Relaxed structures from a DFT study of an O vacancy holding one H in amorphous In-Ga-Zn oxide (In:Ga:Zn = 2:1:3)

They can include metastable forms and reference structures, such as a clean host or a free molecule. Learned potentials proposed many of the starting structures, and made any amorphous part.

A periodic cell (Ga12HIn24O89Zn36, charge +1), relaxed in r2SCAN:
162
Lattice="12.6884 0 0 0 12.6884 0 0 0 12.6884" pbc="T T T"
O 4.425 5.399 0.079
Ga 6.187 6.085 0.063
Zn 8.911 10.319 0.106
O 1.445 1.804 0.317
In 5.838 2.781 0.494
O 12.215 12.238 0.541
Ga 1.202 3.606 0.621
O 4.211 11.959 0.705
O 12.067 3.828 0.799
O 2.21 9.435 0.759
O 12.103 9.633 0.812
H 7.141 0.069 0.907
Zn 8.355 4.18 0.912
O 5.63 7.862 0.901
Zn 11.04 5.46 1.046
O 8.808 8.435 1.015
In 0.622 7.979 1.385
In 8.8 0.943 1.514
Zn 3.885 8.413 1.451
O 9.52 11.565 1.52
Ga 3.467 5.474 1.665
O 7.168 5.816 1.66
In 5.989 11.254 1.68
O 10.845 1.475 1.783
O 4.303 2.49 1.757
Ga 11.301 11.078 1.81
O 7.318 2.544 1.941
Zn 3.831 0.712 2.046
In 0.457 0.827 1.973
O 2.185 4.238 2.038
O 2.593 7.065 2.028
Zn 2.898 10.902 1.955
O 11.661 6.872 2.137
Zn 7.158 8.386 2.084
O 9.712 4.42 2.222
Zn 10.196 8.215 2.339
O 4.413 9.854 2.657
O 2.252 12.556 2.792
O 7.252 10.172 2.909
In 11.103 3.118 3.013
O 4.627 5.213 3.126
O 10.673 9.893 3.231
Ga 6.35 5.837 3.312
O 12.265 11.977 3.286
O 5.347 12.637 3.267
Zn 6.592 1.492 3.405
O 0.342 2.411 3.391
Zn 4.188 3.318 3.513
O 8.273 0.49 3.634
O 0.624 8.31 3.613
Zn 1.377 4.026 3.788
Zn 9.229 5.321 3.824
In 8.912 11.098 3.793
O 6.556 7.629 3.934
O 9.714 7.22 4.037
Zn 2.257 7.224 4.054
Zn 5.049 8.905 4.269
In 11.877 6.789 4.395
In 12.604 10.126 4.362
O 11.072 4.775 4.467
O 7.479 5.127 4.591
O 1.116 5.737 4.577
O 5.602 2.545 4.69
Zn 11.659 0.538 4.771
Zn 2.182 12.435 4.816
O 2.713 2.97 4.881
O 10.582 2.216 4.986
O 1.823 10.569 5.093
O 3.704 7.673 5.232
In 8.224 7.871 5.311
In 5.366 11.98 5.254
Zn 8.928 1.1 5.421
O 10.113 12.16 5.357
O 8.418 9.902 5.625
Zn 6.877 3.7 5.687
O 0.646 0.657 5.843
O 4.946 10.064 5.823
O 11.479 9.366 5.934
O 3.685 0.302 6.002
Ga 11.133 3.708 5.975
Ga 1.364 2.349 6.084
In 4.283 2.421 6.345
O 11.946 6.668 6.53
In 2.965 9.581 6.52
Zn 10.145 10.6 6.514
O 6.957 12.272 6.544
O 7.964 2.34 6.618
O 0.168 3.622 6.634
Zn 0.897 5.645 6.575
O 5.231 4.323 6.79
In 4.243 6.458 6.869
O 8.6 7.162 7.182
O 1.404 8.231 7.279
Zn 7.517 10.573 7.293
O 10.267 4.416 7.411
O 2.528 2.266 7.538
O 2.55 5.436 7.464
Ga 12.423 8.976 7.456
Zn 12.567 12.673 7.62
Zn 6.888 1.052 7.808
O 0.126 10.755 7.932
Zn 8.739 3.483 8.03
In 10.496 6.508 8.026
O 11.148 1.248 8.057
O 3.844 8.255 8.097
O 5.066 1.547 8.188
O 9.372 11.147 8.213
In 3.233 0.325 8.337
O 3.148 10.908 8.312
O 5.726 6.34 8.408
Ga 5.626 4.529 8.628
Zn 9.626 0.361 8.691
Zn 2.39 3.931 8.672
O 6.856 9.393 8.691
O 11.406 8.29 8.843
In 7.413 7.376 8.939
Ga 2.222 7.774 8.905
O 1.191 0.151 9.105
O 7.143 3.708 9.114
In 4.858 9.896 9.148
In 11.745 2.947 9.211
O 7.953 0.867 9.467
Ga 1.088 10.975 9.554
O 4.214 4.024 9.75
O 1.025 3.165 9.774
O 9.737 3.275 9.817
O 11.862 5.231 9.83
O 9.17 6.555 9.766
Zn 9.757 10.382 9.87
O 2.131 6.347 10.031
O 1.396 9.061 10.037
Zn 4.87 2.15 10.087
O 5.331 11.698 10.174
O 3.341 1.067 10.477
Zn 10.084 4.994 10.617
O 12.109 10.853 10.673
In 7.948 2.708 10.802
In 11.971 8.722 10.846
In 1.302 1.397 10.891
Ga 0.581 5.747 10.92
O 4.376 8.906 10.921
In 7.131 12.241 11.036
O 11.821 1.501 11.052
Zn 3.408 5.224 11.103
O 6.907 7.199 11.332
O 9.886 9.104 11.262
O 2.072 11.343 11.263
O 9.248 11.788 11.268
O 6.184 1.589 11.468
Zn 2.702 9.427 11.535
Zn 3.913 12.162 11.489
Zn 11.115 12.42 11.492
In 8.938 7.361 11.862
Zn 5.983 8.918 11.921
O 1.709 4.763 12.007
O 12.678 7.163 12.031
O 6.89 4.284 12.163
O 9.658 5.511 12.395
O 6.928 10.527 12.436
O 9.079 2.332 12.526
Zn 0.638 10.852 12.488
Zn 11.034 2.372 12.623

A periodic cell (Ga12HIn24O89Zn36, charge +1), relaxed in HSE06:
162
Lattice="12.6884 0 0 0 12.6884 0 0 0 12.6884" pbc="T T T"
O 4.42 5.433 0.071
Ga 6.187 6.085 0.06
Zn 8.9 10.32 0.134
O 1.45 1.802 0.329
In 5.871 2.752 0.501
Ga 1.209 3.603 0.622
O 12.233 12.238 0.576
O 4.233 11.944 0.716
O 12.08 3.83 0.807
O 2.2 9.429 0.756
H 7.15 0.077 0.876
Zn 8.361 4.188 0.897
O 5.631 7.865 0.891
O 12.1 9.639 0.884
Zn 11.032 5.458 1.026
O 8.825 8.432 0.997
In 0.621 7.985 1.39
Zn 3.884 8.401 1.447
In 8.8 0.949 1.517
O 9.536 11.583 1.521
Ga 3.469 5.476 1.655
O 7.173 5.832 1.652
In 5.993 11.233 1.692
O 10.83 1.479 1.798
O 4.348 2.464 1.765
Ga 11.306 11.096 1.846
O 7.335 2.532 1.942
In 0.476 0.821 1.987
O 2.212 4.22 2.03
O 2.587 7.06 2.025
Zn 2.919 10.892 1.954
Zn 3.851 0.691 2.058
O 11.669 6.871 2.118
Zn 7.168 8.373 2.063
O 9.721 4.417 2.203
Zn 10.223 8.242 2.325
O 4.42 9.833 2.653
O 2.259 12.545 2.793
O 7.287 10.167 2.879
In 11.102 3.12 3.012
O 4.637 5.215 3.105
Ga 6.356 5.833 3.301
O 10.657 9.915 3.259
O 12.28 11.975 3.31
O 5.363 12.606 3.28
Zn 6.582 1.481 3.4
O 0.334 2.406 3.374
Zn 4.192 3.326 3.506
O 8.272 0.491 3.629
O 0.612 8.309 3.613
Zn 1.385 4.016 3.775
Zn 9.229 5.326 3.806
In 8.906 11.119 3.792
O 6.566 7.623 3.925
O 9.718 7.226 4.018
Zn 2.252 7.218 4.054
Zn 5.038 8.877 4.272
O 11.076 4.774 4.435
In 11.884 6.768 4.359
In 12.6 10.114 4.37
O 7.477 5.094 4.557
O 1.113 5.73 4.558
O 5.587 2.531 4.69
Zn 11.655 0.552 4.776
Zn 2.16 12.422 4.825
O 2.704 2.967 4.883
O 10.585 2.241 4.987
O 1.802 10.559 5.125
O 3.703 7.646 5.244
In 8.233 7.917 5.257
In 5.341 11.975 5.271
Zn 8.935 1.132 5.402
O 10.102 12.186 5.357
O 8.411 9.929 5.608
Zn 6.856 3.696 5.679
O 4.925 10.058 5.795
O 0.635 0.668 5.857
O 3.673 0.307 5.989
Ga 11.122 3.744 5.971
O 11.489 9.412 5.96
Ga 1.355 2.357 6.085
In 4.269 2.41 6.337
O 11.936 6.676 6.481
In 2.976 9.585 6.53
Zn 10.132 10.627 6.506
O 7.954 2.336 6.618
O 0.16 3.639 6.598
Zn 0.885 5.636 6.555
O 6.904 12.259 6.57
O 5.208 4.305 6.791
In 4.216 6.454 6.89
O 8.563 7.234 7.134
O 10.17 4.507 7.315
O 1.409 8.255 7.286
Zn 7.511 10.571 7.291
O 2.521 2.257 7.529
O 2.527 5.445 7.483
Ga 12.439 9.009 7.465
Zn 12.588 0.007 7.646
Zn 6.879 1.052 7.817
In 10.437 6.562 7.918
Zn 8.743 3.484 8.021
O 0.108 10.771 7.987
O 11.161 1.25 8.124
O 3.841 8.253 8.107
O 5.049 1.546 8.181
O 9.358 11.143 8.218
In 3.235 0.326 8.342
O 3.22 10.926 8.274
O 5.733 6.322 8.379
Ga 5.622 4.514 8.617
Zn 9.622 0.35 8.705
Zn 2.386 3.913 8.673
O 6.844 9.385 8.688
O 11.429 8.252 8.816
In 7.395 7.379 8.9
Ga 2.217 7.781 8.906
O 1.213 0.139 9.134
O 7.139 3.704 9.118
In 4.865 9.906 9.153
In 11.758 2.887 9.345
O 7.951 0.871 9.482
Ga 1.05 10.984 9.609
O 4.215 4.025 9.746
O 9.161 6.585 9.703
O 1.055 3.103 9.79
O 9.737 3.29 9.795
O 11.9 5.152 9.891
Zn 9.692 10.375 9.883
O 2.128 6.369 10.048
O 1.39 9.071 10.031
Zn 4.87 2.147 10.085
O 5.364 11.685 10.2
O 3.359 1.046 10.483
Zn 10.083 5.041 10.553
O 12.116 10.829 10.73
In 7.957 2.713 10.793
In 11.96 8.702 10.802
In 1.338 1.369 10.924
Ga 0.591 5.756 10.944
O 4.378 8.938 10.922
O 11.841 1.476 11.101
Zn 3.41 5.23 11.098
In 7.135 12.26 11.07
O 9.895 9.079 11.238
O 6.913 7.193 11.331
O 2.068 11.341 11.288
O 9.242 11.779 11.272
O 6.195 1.598 11.467
Zn 2.691 9.417 11.528
Zn 3.929 12.138 11.493
Zn 11.116 12.395 11.541
In 8.929 7.365 11.844
Zn 5.986 8.917 11.918
O 1.717 4.765 12.018
O 0.001 7.194 12.021
O 6.881 4.274 12.177
O 9.665 5.531 12.354
O 9.079 2.326 12.511
O 6.928 10.531 12.451
Zn 0.631 10.825 12.524
Zn 11.035 2.373 12.655
